Relaxed structures from a DFT study of interstitial H near the interface of amorphous HfO2 on amorphous InGaZn4O7

They can include metastable forms and reference structures, such as a clean host or a free molecule. Learned potentials proposed many of the starting structures, and made any amorphous part.

A periodic cell (Ga11HHf40In11O157Zn44, charge -1), relaxed in r2SCAN:
264
Lattice="11 0 0 0 11 0 0 0 26.5684" pbc="T T T"
O 4.418 8.682 0.091
O 2.992 6.544 0.592
O 10.99 7.203 0.579
In 1.477 2.6 0.867
O 6.795 9.044 0.884
O 9.727 9.576 0.888
Zn 7.351 7.183 1.126
Zn 0.169 10.861 1.057
O 6.181 5.628 1.329
Zn 2.857 8.436 1.338
Zn 5.904 1.865 1.427
O 5.179 0.044 1.538
O 1.321 4.575 1.459
O 1.869 10.034 1.484
In 7.988 10.59 1.576
Zn 4.398 6.055 1.919
O 10.861 1.647 2.023
Zn 3.334 0.114 2.164
Zn 10.179 7.972 2.204
O 7.789 1.505 2.331
O 2.623 1.91 2.489
Zn 5.556 9.208 2.462
O 5.378 3.309 2.585
O 8.891 4.174 2.688
Zn 6.91 4.422 2.71
Ga 9.297 2.412 2.789
O 8.428 7.301 2.797
O 4.254 7.87 2.803
Zn 1.464 5.221 3.232
O 3.448 5.491 3.605
O 7.064 9.989 3.571
Zn 0.982 1.869 3.735
O 0.094 6.521 3.68
In 3.731 3.264 3.761
O 10.278 9.186 3.934
O 3.986 10.591 4.009
In 9.024 5.744 4.147
Zn 5.791 0.247 4.383
O 1.708 3.568 4.439
O 9.953 1.887 4.513
Ga 3.696 7.154 4.494
Zn 8.202 8.715 4.475
O 7.072 4.89 4.642
O 2.2 8.352 4.589
Zn 10.132 10.951 4.739
Ga 0.41 7.954 4.801
O 5.011 2.067 5.032
O 1.268 0.315 5.097
Ga 2.735 10.046 5.172
Zn 6.356 3.361 5.497
O 8.251 7.212 5.69
O 5.052 7.407 5.69
Zn 0.985 4.66 5.947
O 9.998 4.947 5.883
Zn 9.523 3.053 6.119
Zn 6.506 6.143 6.126
O 8.889 10.403 6.124
O 2.263 6.027 6.385
O 6.019 10.834 6.376
O 0.048 7.921 6.591
Ga 1.165 1.324 6.677
O 7.749 2.409 6.745
Zn 4.651 1.257 6.754
Zn 5.353 8.99 6.778
O 0.408 2.953 6.927
O 5.341 4.501 6.887
O 3.319 9.541 6.873
Ga 7.674 0.495 6.99
O 2.836 1.134 7.435
In 9.439 6.555 7.358
Zn 10.15 9.537 7.403
Zn 3.673 5.24 7.461
Zn 1.883 7.518 7.646
O 0.143 0.217 7.742
O 7.613 5.5 7.985
In 6.567 3.621 8.445
O 6.337 8.307 8.359
O 5.259 1.968 8.458
Ga 2.629 10.393 8.459
Zn 0.62 3.837 8.732
O 7.766 0.242 8.791
O 10.682 5.54 8.759
O 9.387 8.346 8.779
O 2.587 4.062 8.864
O 3.483 6.819 8.858
O 1.462 8.991 8.87
Zn 3.313 2.291 9.197
Zn 4.615 8.278 9.45
Ga 0.221 0.85 9.486
In 6.729 6.404 9.641
O 4.177 10.168 9.575
Zn 5.628 0.605 9.76
O 10.655 2.531 9.795
In 7.677 9.316 9.821
O 2.026 0.672 9.859
O 5.345 4.817 10.034
O 7.359 3.08 10.435
In 3.279 5.406 10.427
In 10.951 8.852 10.377
Zn 8.202 1.295 10.495
Ga 10.248 5.836 10.504
O 10.138 10.796 10.468
O 8.407 6.066 10.911
O 5.995 7.906 10.872
O 4.162 1.941 10.957
O 6.823 10.908 11.107
O 0.511 7.01 11.15
Zn 5.572 3.283 11.408
O 8.896 8.808 11.52
In 3.299 10.78 11.478
Zn 8.326 4.248 11.742
O 10.347 4.468 11.747
Zn 10.657 2.55 11.758
O 2.27 4.401 11.995
O 1.574 9.6 11.958
O 3.685 6.723 12.111
Zn 2.695 2.5 12.34
Zn 9.4 10.544 12.322
O 9.003 1.512 12.353
Zn 2.03 7.772 12.361
Zn 8.311 7.331 12.615
Ga 5.155 7.755 12.603
O 4.696 9.566 12.629
O 0.931 1.717 12.887
Zn 6.366 10.68 12.986
Zn 0.514 5.321 13.104
O 5.063 3.826 13.192
O 3.483 0.805 13.297
Zn 3.451 4.997 13.491
O 6.559 6.897 13.451
O 8.067 4.044 13.641
Zn 1.113 10.636 13.689
O 6.501 1.522 13.791
O 9.603 6.619 13.9
O 1.445 6.84 13.937
O 10.205 9.869 13.939
Ga 8.229 2.206 13.975
Zn 6.335 4.906 14.281
O 7.296 9.549 14.256
Zn 10.853 8.025 14.432
O 2.83 3.026 14.5
Zn 3.96 9.806 14.514
Hf 4.612 1.943 14.569
O 10.861 4.149 14.585
O 4.501 7.902 14.793
Hf 0.911 2.441 14.882
O 2.125 9.31 14.911
O 9.49 1.566 15.214
Hf 9.278 5.19 15.347
O 3.275 5.437 15.343
O 1.133 0.588 15.465
Hf 6.579 7.879 15.488
Hf 8.805 10.332 15.457
O 4.711 0.169 15.593
O 7.417 6.024 15.681
Hf 2.595 7.291 15.749
H 5.538 4.437 15.752
O 8.509 8.391 16.19
O 8.128 3.741 16.265
O 0.648 7.775 16.281
O 7.476 0.681 16.43
O 4.621 2.391 16.575
O 1.529 3.129 16.712
O 10.336 9.937 16.656
Hf 1.397 10.106 16.839
Hf 3.326 4.126 16.875
O 6.038 9.356 16.9
O 9.758 5.947 17.139
O 5.569 6.807 17.089
Hf 5.653 0.535 17.349
O 3.007 8.697 17.264
Hf 8.668 2.144 17.429
Hf 6.673 4.981 17.44
Hf 10.095 7.976 17.54
O 2.556 5.981 17.724
O 2.001 0.602 18.009
Hf 4.798 8.356 18.074
O 10.227 0.984 18.245
O 10.211 3.471 18.265
O 4.859 4.439 18.307
Hf 0.935 2.19 18.458
O 7.382 3.279 18.547
O 0.48 9.274 18.664
O 4.785 10.294 18.768
O 7.678 0.745 18.898
O 7.724 6.094 18.855
O 2.411 3.698 18.989
O 8.79 8.841 18.968
O 5.219 1.736 19.227
Hf 9.569 5.152 19.238
O 0.141 6.739 19.171
Hf 1.879 5.732 19.609
Hf 9.344 10.764 19.621
O 5.678 7.715 19.81
Hf 4.25 3.383 19.981
Hf 7.719 7.78 20.302
O 2.766 7.542 20.351
Hf 1.177 8.911 20.425
Hf 4.467 0.17 20.501
O 0.777 2.018 20.492
Hf 7.27 2.228 20.453
O 2.505 10.403 20.585
O 8.705 3.833 20.663
O 0.066 4.727 20.71
O 9.073 1.312 20.922
O 3.389 5.037 21.037
O 9.072 6.536 20.971
O 10.928 10.467 21.039
O 5.889 3.67 21.094
O 3.427 1.798 21.172
O 8.367 9.67 21.328
O 6.263 0.602 21.375
Hf 10.25 2.868 21.532
Hf 4.661 7.534 21.605
O 4.768 9.588 21.816
Hf 1.694 0.807 21.877
O 10.971 8.127 22.089
O 6.734 8.061 22.162
O 1.352 6.074 22.428
O 5.577 6 22.541
Hf 10.266 5.964 22.461
O 7.556 2.563 22.73
Hf 6.635 10.124 22.697
O 1.654 3.297 22.901
Hf 9.923 10.019 22.851
O 10.903 1.218 22.96
Hf 6.469 4.238 23.014
Hf 2.864 4.767 23.002
O 1.689 9.84 23.014
O 10.264 4.025 23.216
O 3.524 7.525 23.301
O 8.201 5.594 23.417
Hf 1.484 7.823 23.531
O 4.559 3.613 23.643
O 8.296 10.997 23.588
O 2.432 1.095 23.809
O 8.837 8.41 23.828
Hf 7.148 7.21 24.109
O 5.698 0.683 24.244
Hf 0.511 2.553 24.518
O 10.928 6.796 24.542
O 6.033 8.989 24.484
Hf 7.705 1.629 24.639
O 10.835 9.731 24.731
O 2.489 5.783 24.795
Hf 4.066 2.011 24.866
Zn 9.12 4.25 24.913
O 7.199 3.709 25.022
Hf 1.875 10.533 25.023
O 9.524 2.184 25.078
O 5.627 6.186 25.197
O 2.151 8.512 25.341
Hf 3.943 7.253 25.383
O 2.369 3.015 25.597
O 10.968 4.205 25.745
Hf 9.856 8.199 25.679
O 3.665 0.144 25.825
O 8.202 7.086 25.929
Hf 5.556 10.283 26.047
O 0.809 0.965 26.051
O 7.258 0.496 26.331
Zn 5.926 4.504 26.288
O 5.115 2.711 26.397
Hf 1.118 5.735 26.369

A periodic cell (Ga11HHf40In11O157Zn44, charge -1), relaxed in r2SCAN:
264
Lattice="11 0 0 0 11 0 0 0 26.5684" pbc="T T T"
O 4.386 8.599 0.103
O 10.925 7.099 0.542
O 2.947 6.447 0.65
In 1.46 2.512 0.865
O 6.751 8.962 0.925
O 9.703 9.48 0.865
Zn 7.328 7.106 1.128
Zn 0.115 10.793 1.073
O 1.889 9.98 1.248
O 6.165 5.546 1.296
Zn 5.88 1.79 1.458
O 1.261 4.475 1.477
Zn 2.875 8.362 1.454
O 5.164 10.973 1.5
In 7.979 10.494 1.609
O 10.838 1.567 2.017
Zn 4.42 5.987 1.982
Zn 3.31 0.049 2.12
Zn 10.15 7.909 2.189
O 7.778 1.444 2.285
O 2.611 1.836 2.477
O 5.351 3.268 2.542
Zn 5.526 9.133 2.547
O 8.882 4.128 2.65
Zn 6.903 4.358 2.695
Ga 9.275 2.364 2.775
O 8.403 7.256 2.776
O 4.216 7.789 2.848
Zn 1.446 5.176 3.229
O 3.432 5.408 3.596
O 0.093 6.523 3.623
O 7.036 9.959 3.581
Zn 0.962 1.839 3.726
In 3.719 3.208 3.757
O 10.258 9.184 3.882
O 3.984 10.554 3.964
In 9.027 5.71 4.117
Zn 5.775 0.25 4.38
O 1.692 3.528 4.423
O 9.941 1.879 4.503
O 2.179 8.361 4.52
Zn 8.208 8.719 4.497
O 7.075 4.881 4.604
Ga 3.587 7.021 4.617
Zn 10.142 10.943 4.718
Ga 0.396 7.963 4.753
O 5.028 2.057 5.019
O 1.266 0.293 5.078
Ga 2.738 10.025 5.153
Zn 6.377 3.359 5.485
O 8.277 7.196 5.664
O 5.06 7.388 5.66
Zn 1.051 4.69 5.913
O 10.056 4.965 5.85
Zn 9.565 3.07 6.107
Zn 6.525 6.143 6.09
O 8.884 10.355 6.081
O 2.402 6.106 6.214
O 5.999 10.842 6.372
Ga 1.188 1.347 6.635
O 0.108 7.94 6.565
O 7.775 2.406 6.718
Zn 5.368 8.975 6.711
Zn 4.681 1.317 6.772
Ga 7.69 0.49 6.914
O 0.461 2.994 6.919
O 5.365 4.506 6.875
O 3.282 9.471 6.87
In 9.48 6.568 7.319
O 2.856 1.114 7.395
Zn 3.707 5.281 7.448
Zn 10.203 9.562 7.357
Zn 2 7.676 7.528
O 0.097 0.297 7.701
O 7.663 5.511 7.957
O 6.359 8.331 8.314
In 6.624 3.63 8.401
O 5.23 2.018 8.516
Ga 2.676 10.457 8.463
O 7.714 0.263 8.735
Zn 0.645 3.885 8.706
O 10.73 5.596 8.741
O 3.486 6.899 8.811
O 9.424 8.393 8.755
O 2.611 4.138 8.855
O 1.48 9.085 8.861
Zn 3.327 2.358 9.208
Ga 0.248 0.931 9.433
Zn 4.64 8.359 9.381
Zn 5.773 0.521 9.592
In 6.734 6.445 9.572
O 4.208 10.251 9.598
O 2.05 0.781 9.84
O 10.665 2.601 9.808
In 7.716 9.334 9.775
O 5.343 4.899 10.062
In 10.948 8.939 10.302
Zn 8.289 1.359 10.405
O 7.376 3.114 10.429
In 3.288 5.51 10.403
O 10.128 10.892 10.409
Ga 10.285 5.918 10.466
O 6.045 8.011 10.822
O 8.429 6.13 10.884
O 4.058 2.113 11.073
O 6.925 10.994 11.098
O 0.512 7.12 11.153
Zn 5.576 3.352 11.354
O 8.937 8.878 11.508
In 3.35 10.999 11.526
Zn 8.411 4.27 11.628
O 10.405 4.551 11.733
Zn 10.75 2.622 11.756
O 1.625 9.798 11.983
O 2.263 4.619 12.056
O 3.731 6.87 12.163
Zn 2.07 7.938 12.175
Zn 9.398 10.63 12.243
O 9.079 1.6 12.322
Zn 2.713 2.696 12.383
Zn 8.31 7.379 12.518
Ga 5.192 7.975 12.496
O 4.725 9.759 12.635
Zn 6.404 10.809 12.935
O 1.002 1.852 12.992
Zn 0.574 5.446 13.039
O 5.178 4.016 13.205
O 6.539 7.081 13.425
O 3.688 0.977 13.512
Zn 3.537 5.168 13.499
O 8.204 4.13 13.585
Zn 1.05 10.893 13.669
O 6.535 1.629 13.827
O 1.423 7.088 13.831
Ga 8.265 2.293 13.867
Zn 6.522 5.137 13.935
O 9.531 6.68 13.897
O 10.223 9.987 13.89
Zn 10.731 8.126 14.308
O 7.157 9.625 14.321
O 2.937 3.303 14.395
Zn 4.124 10.308 14.618
Hf 4.789 2.276 14.681
O 10.946 4.312 14.667
O 4.511 8.27 14.836
O 2.194 9.792 14.919
Hf 1.132 2.72 14.973
O 9.309 1.558 15.205
Hf 9.273 5.274 15.348
Hf 2.541 7.856 15.406
Hf 8.76 10.37 15.372
O 3.377 5.844 15.467
Hf 6.542 7.905 15.514
O 0.966 0.891 15.627
O 7.25 5.924 15.62
H 4.287 6.137 15.8
O 4.775 0.716 16.049
O 5.053 3.756 16.123
O 8.488 8.374 16.113
O 0.624 7.984 16.156
O 8.178 3.78 16.253
O 7.537 0.474 16.564
O 10.232 10.037 16.653
O 1.806 3.318 16.824
Hf 1.281 10.329 16.9
O 5.312 6.548 16.969
O 9.807 6.048 17.137
O 5.901 9.09 17.062
Hf 8.725 2.08 17.24
O 2.857 8.788 17.243
Hf 3.37 4.544 17.279
Hf 6.595 4.7 17.383
Hf 10.084 8.054 17.479
Hf 5.846 0.085 17.687
O 1.947 0.719 18.117
O 10.237 3.53 18.063
Hf 4.457 7.948 18.194
O 10.151 1.046 18.317
O 7.228 2.861 18.345
O 2.951 6.214 18.324
Hf 0.88 2.309 18.538
O 4.891 4.261 18.58
O 7.658 5.81 18.741
O 0.297 9.418 18.672
O 8.724 8.665 18.916
O 7.491 0.295 19.027
O 4.703 9.888 18.972
O 5.069 1.488 19.232
O 2.341 3.794 19.203
Hf 9.55 5.115 19.193
O 0.286 6.865 19.33
Hf 9.354 10.598 19.589
O 5.611 7.418 19.823
Hf 1.821 5.674 20.114
Hf 4.184 3.203 20.164
Hf 7.21 1.985 20.347
Hf 7.644 7.688 20.305
O 8.653 3.636 20.38
Hf 1.056 8.767 20.388
O 0.645 1.995 20.535
O 2.742 7.561 20.626
O 2.382 10.305 20.59
Hf 4.34 10.957 20.579
O 10.955 4.666 20.713
O 8.989 1.123 20.857
O 8.973 6.403 20.935
O 5.899 3.412 21.134
O 10.874 10.343 21.076
O 3.335 1.647 21.248
O 3.546 4.978 21.212
O 8.348 9.51 21.283
O 6.156 0.51 21.435
Hf 10.021 2.744 21.579
Hf 4.678 7.367 21.679
Hf 1.571 0.696 21.893
O 4.699 9.433 21.902
O 10.951 7.986 22.063
O 6.697 7.984 22.157
O 1.387 5.928 22.317
Hf 10.195 5.908 22.499
O 5.743 5.874 22.615
O 7.842 2.535 22.662
Hf 6.588 10.037 22.731
Hf 9.885 9.861 22.872
O 10.817 1.153 22.951
O 1.711 3.221 22.954
Hf 6.539 4.069 23.002
O 1.63 9.719 23.052
O 10.287 3.955 23.195
Hf 2.922 4.652 23.161
O 8.261 5.485 23.445
O 3.562 7.274 23.37
Hf 1.532 7.705 23.474
O 4.609 3.476 23.63
O 8.28 10.889 23.552
O 2.316 0.976 23.841
O 8.83 8.257 23.773
Hf 7.095 7.077 24.105
O 5.73 0.585 24.217
Hf 0.535 2.439 24.512
O 10.93 6.717 24.462
O 6.068 8.888 24.5
Hf 7.742 1.492 24.672
O 10.759 9.675 24.761
Hf 4.055 1.873 24.859
Zn 9.14 4.128 24.909
O 2.426 5.663 24.852
O 7.186 3.571 24.982
O 9.534 2.089 25.103
Hf 1.839 10.404 25.104
O 5.584 6.083 25.225
O 2.115 8.364 25.303
Hf 3.895 7.127 25.483
O 2.402 2.912 25.599
O 10.982 4.098 25.729
Hf 9.83 8.097 25.66
O 3.682 0.019 25.758
O 8.161 7.008 25.91
O 0.79 0.894 26.06
Hf 5.568 10.167 26.08
O 7.313 0.345 26.301
Zn 5.909 4.382 26.288
O 5.132 2.571 26.36
Hf 1.081 5.636 26.421

A periodic cell (Ga11HHf40In11O157Zn44, charge -1), relaxed in r2SCAN:
264
Lattice="11 0 0 0 11 0 0 0 26.5684" pbc="T T T"
O 4.388 8.592 0.109
O 10.928 7.1 0.547
O 2.942 6.448 0.66
In 1.467 2.513 0.854
O 6.753 8.959 0.929
O 9.705 9.48 0.871
Zn 7.329 7.103 1.128
Zn 0.118 10.793 1.069
O 6.165 5.543 1.298
O 1.887 9.975 1.262
Zn 5.88 1.786 1.458
O 1.262 4.471 1.474
Zn 2.873 8.359 1.459
O 5.165 10.969 1.504
In 7.981 10.493 1.61
O 10.84 1.569 2.011
Zn 4.422 5.987 1.987
Zn 3.311 0.048 2.12
Zn 10.15 7.911 2.19
O 7.779 1.444 2.283
O 2.613 1.837 2.47
O 5.354 3.264 2.545
Zn 5.526 9.132 2.548
O 8.882 4.128 2.647
Zn 6.904 4.355 2.694
Ga 9.277 2.363 2.769
O 8.403 7.256 2.777
O 4.217 7.787 2.854
Zn 1.446 5.174 3.225
O 3.432 5.405 3.597
O 0.094 6.521 3.624
O 7.035 9.96 3.583
Zn 0.961 1.838 3.718
In 3.718 3.206 3.754
O 10.253 9.182 3.887
O 3.98 10.556 3.967
In 9.027 5.708 4.114
Zn 5.772 0.248 4.381
O 1.69 3.525 4.421
O 9.938 1.878 4.499
O 2.175 8.362 4.519
Zn 8.206 8.716 4.492
O 7.075 4.879 4.603
Ga 3.582 7.02 4.618
Zn 10.136 10.943 4.718
Ga 0.393 7.962 4.754
O 5.026 2.055 5.018
O 1.262 0.293 5.075
Ga 2.733 10.026 5.153
Zn 6.375 3.357 5.48
O 8.271 7.196 5.663
O 5.053 7.386 5.667
O 10.05 4.964 5.848
Zn 1.045 4.688 5.907
Zn 9.559 3.068 6.1
Zn 6.521 6.142 6.087
O 8.882 10.359 6.085
O 2.395 6.108 6.207
O 5.995 10.84 6.375
Ga 1.183 1.346 6.632
O 0.103 7.941 6.566
O 7.77 2.406 6.717
Zn 5.361 8.975 6.715
Zn 4.676 1.317 6.769
Ga 7.685 0.491 6.916
O 0.453 2.992 6.913
O 5.36 4.505 6.868
O 3.272 9.471 6.871
In 9.471 6.569 7.315
O 2.851 1.115 7.391
Zn 3.703 5.283 7.434
Zn 10.197 9.562 7.36
Zn 1.994 7.681 7.524
O 0.098 0.294 7.702
O 7.652 5.517 7.957
O 6.35 8.337 8.323
In 6.616 3.635 8.398
O 5.226 2.021 8.512
Ga 2.664 10.46 8.463
O 7.707 0.266 8.739
Zn 0.637 3.883 8.698
O 10.719 5.591 8.732
O 2.603 4.139 8.833
O 3.479 6.905 8.802
O 9.417 8.392 8.757
O 1.475 9.083 8.867
Zn 3.32 2.361 9.197
Ga 0.239 0.933 9.434
Zn 4.629 8.364 9.39
Zn 5.767 0.521 9.586
In 6.718 6.451 9.573
O 4.2 10.257 9.598
O 2.043 0.788 9.835
O 10.659 2.604 9.807
In 7.709 9.336 9.78
O 5.328 4.902 10.052
In 10.94 8.938 10.306
Zn 8.272 1.365 10.407
O 7.365 3.122 10.43
In 3.27 5.512 10.381
O 10.12 10.893 10.408
Ga 10.264 5.916 10.451
O 6.025 8.01 10.832
O 8.415 6.135 10.881
O 4.044 2.127 11.066
O 0.503 7.107 11.147
O 6.91 10.995 11.1
Zn 5.563 3.361 11.349
In 3.348 0.006 11.522
O 8.931 8.88 11.511
Zn 8.392 4.279 11.636
O 10.385 4.557 11.732
Zn 10.736 2.631 11.755
O 2.233 4.624 12.025
O 1.615 9.813 11.97
O 3.723 6.853 12.174
Zn 2.08 7.96 12.158
Zn 9.389 10.638 12.241
O 9.064 1.607 12.315
Zn 2.682 2.695 12.359
Zn 8.308 7.38 12.521
Ga 5.184 7.963 12.517
O 4.707 9.75 12.648
Zn 6.39 10.807 12.937
O 0.978 1.855 12.999
Zn 0.558 5.518 12.988
O 5.18 4.031 13.204
Zn 3.539 5.155 13.445
O 6.547 7.066 13.424
O 3.688 0.979 13.498
O 8.216 4.134 13.6
Zn 1.037 10.896 13.664
O 6.522 1.638 13.822
O 1.401 7.168 13.805
Ga 8.254 2.292 13.866
O 9.535 6.684 13.896
O 10.206 10.005 13.893
Zn 6.521 5.132 13.968
O 2.933 3.29 14.342
Zn 10.726 8.149 14.315
O 7.125 9.616 14.325
Zn 4.11 10.324 14.604
Hf 4.777 2.284 14.683
O 0.045 4.4 14.707
O 4.5 8.195 14.789
O 2.192 9.812 14.916
Hf 1.142 2.72 14.979
O 9.309 1.571 15.2
Hf 9.288 5.277 15.348
H 1.922 5.401 15.337
Hf 2.576 7.877 15.411
Hf 8.735 10.362 15.372
O 2.829 5.722 15.503
Hf 6.515 7.88 15.514
O 0.953 0.903 15.645
O 7.255 5.931 15.644
O 4.769 0.712 16.039
O 5.033 3.786 16.102
O 8.475 8.373 16.104
O 0.627 8.021 16.16
O 8.194 3.79 16.256
O 7.527 0.485 16.552
O 10.205 10.053 16.663
O 1.87 3.327 16.811
Hf 1.267 10.326 16.9
O 5.242 6.497 16.997
O 5.884 9.076 17.039
O 9.82 6.056 17.128
Hf 8.734 2.082 17.235
O 2.872 8.791 17.231
Hf 3.415 4.619 17.309
Hf 6.599 4.714 17.385
Hf 10.075 8.061 17.467
Hf 5.841 0.077 17.682
O 1.951 0.709 18.117
O 10.263 3.541 18.052
Hf 4.458 7.914 18.2
O 10.16 1.06 18.318
O 7.236 2.86 18.337
O 2.972 6.252 18.418
Hf 0.906 2.318 18.523
O 4.928 4.265 18.6
O 7.673 5.818 18.735
O 0.297 9.412 18.667
O 8.726 8.662 18.918
O 7.496 0.289 19.014
O 4.72 9.876 18.974
O 5.074 1.482 19.224
O 2.359 3.811 19.2
Hf 9.565 5.118 19.193
O 0.288 6.853 19.344
Hf 9.36 10.599 19.579
O 5.614 7.413 19.838
Hf 4.192 3.2 20.166
Hf 1.818 5.669 20.156
Hf 7.216 1.982 20.334
Hf 7.649 7.686 20.311
O 8.661 3.632 20.369
Hf 1.051 8.764 20.393
O 0.653 1.996 20.521
O 2.386 10.3 20.59
Hf 4.347 10.947 20.575
O 10.955 4.658 20.723
O 2.713 7.557 20.715
O 8.992 1.122 20.849
O 8.97 6.395 20.946
O 5.908 3.4 21.138
O 10.874 10.339 21.072
O 3.344 1.643 21.241
O 3.551 4.962 21.238
O 8.352 9.507 21.283
O 6.163 0.504 21.427
Hf 10.027 2.742 21.572
Hf 4.686 7.36 21.694
Hf 1.576 0.701 21.884
O 4.703 9.43 21.907
O 10.956 7.971 22.063
O 6.704 7.982 22.165
O 1.384 5.898 22.344
Hf 10.19 5.905 22.517
O 5.763 5.869 22.623
O 7.854 2.532 22.665
Hf 6.596 10.035 22.727
O 10.819 1.146 22.945
O 1.706 3.19 22.936
Hf 9.897 9.853 22.873
Hf 6.544 4.057 23.006
O 1.609 9.712 23.049
O 10.29 3.944 23.198
Hf 2.916 4.62 23.179
O 3.581 7.268 23.389
O 8.271 5.475 23.465
Hf 1.553 7.694 23.46
O 4.615 3.462 23.632
O 8.289 10.878 23.554
O 2.329 0.959 23.833
O 8.847 8.24 23.769
Hf 7.1 7.073 24.109
O 5.735 0.582 24.216
Hf 0.531 2.43 24.508
O 10.946 6.717 24.469
O 6.083 8.887 24.505
Hf 7.749 1.482 24.67
O 10.754 9.686 24.773
Hf 4.062 1.857 24.858
Zn 9.141 4.118 24.914
O 2.437 5.65 24.862
O 7.185 3.557 24.988
O 9.539 2.079 25.11
Hf 1.838 10.396 25.095
O 5.592 6.079 25.234
O 2.119 8.359 25.294
Hf 3.899 7.117 25.493
O 2.404 2.909 25.578
O 10.986 4.092 25.729
Hf 9.838 8.096 25.661
O 3.684 0.008 25.759
O 8.167 7.013 25.915
O 0.8 0.893 26.059
Hf 5.571 10.159 26.082
O 7.312 0.341 26.302
Zn 5.908 4.374 26.29
O 5.122 2.567 26.366
Hf 1.079 5.636 26.418
